Relaxed structures: P3121 AlPO4(10-10) on I4122 CdAs2(110)

1 cell of AlPO4(10-10) on 2 of CdAs2(110), with [1-210] along [001]; the film is strained by +3.9% and −3.9% in the plane and −0.5% along its normal. The learned potential PET-MAD placed the film on the substrate, for up to three pairs of terminations. DFT then relaxed up to 6 Å on each side of the interface, with the rest of the substrate held and the rest of the film rigid, and the same atoms of each slab alone.

The strained slab of P3121 AlPO4(10-10) alone (15 Al, 60 O and 15 P atoms), relaxed in r2SCAN+rVV10:
90
Lattice="4.7008 0 0 0 11.3092 0 0 0 38.4" pbc="T T F"
O 0.925 2.767 7.159
P 0.422 3.329 8.393
O 3.605 3.69 8.449
O 1.052 4.709 8.869
Al 2.704 4.989 9.028
O 0.434 7.597 9.569
O 0.656 2.411 9.674
O 3.222 6.022 10.247
P 4.237 7.162 10.632
Al 0.109 2.268 11.242
O 3.354 8.265 11.267
O 3.185 2.918 11.466
O 0.301 6.5 11.858
O 0.3 0.763 12.043
O 1.01 3.661 12.448
O 1.07 9.71 12.477
Al 2.621 8.918 12.65
P 2.539 3.353 12.774
Al 0.128 5.293 13.017
P 0.235 10.861 13.001
O 3.509 10.367 13.188
O 3.212 4.61 13.307
O 2.616 2.206 13.763
O 2.55 7.615 13.865
O 0.734 0.06 14.364
O 0.799 5.9 14.501
Al 1.661 1.409 14.988
P 1.668 7.063 14.987
O 0.803 8.226 15.474
O 0.736 2.759 15.61
O 2.553 6.522 16.107
O 2.616 0.69 16.251
O 3.481 3.783 16.733
O 3.346 9.632 16.744
P 0.205 3.281 16.939
Al 0.219 8.935 16.95
Al 2.571 5.187 17.24
P 2.555 10.842 17.25
O 0.996 4.491 17.446
O 1.129 10.339 17.457
O 0.265 2.123 17.937
O 0.202 7.598 18.079
O 3.084 0.06 18.578
O 3.15 5.9 18.716
Al 4.011 1.409 19.203
P 4.019 7.063 19.202
O 3.153 8.226 19.689
O 3.087 2.759 19.825
O 0.202 6.522 20.322
O 0.265 0.69 20.466
O 1.13 3.783 20.948
O 0.995 9.632 20.959
P 2.556 3.281 21.154
Al 2.569 8.935 21.165
Al 0.221 5.187 21.455
P 0.205 10.842 21.465
O 3.346 4.491 21.661
O 3.48 10.339 21.672
O 2.616 2.123 22.152
O 2.553 7.598 22.294
O 0.734 0.06 22.793
O 0.799 5.9 22.931
Al 1.661 1.409 23.418
P 1.668 7.063 23.417
O 0.803 8.226 23.904
O 0.736 2.759 24.04
O 2.547 6.52 24.547
O 2.602 0.609 24.664
O 3.197 9.502 25.092
O 3.505 3.763 25.204
P 0.231 3.267 25.396
Al 0.114 8.819 25.385
P 2.525 10.756 25.632
Al 2.619 5.205 25.743
O 1.071 4.412 25.935
O 0.998 10.45 25.966
O 0.28 2.052 26.352
O 0.292 7.605 26.546
O 3.178 11.169 26.948
Al 0.088 0.546 27.149
O 3.344 5.838 27.146
P 4.219 6.953 27.765
O 3.193 8.099 28.12
O 0.595 0.471 28.745
O 0.392 6.538 28.857
Al 2.701 9.179 29.309
O 1.042 9.462 29.463
O 3.597 10.439 29.987
P 0.409 10.819 29.994
O 0.947 0.046 31.231
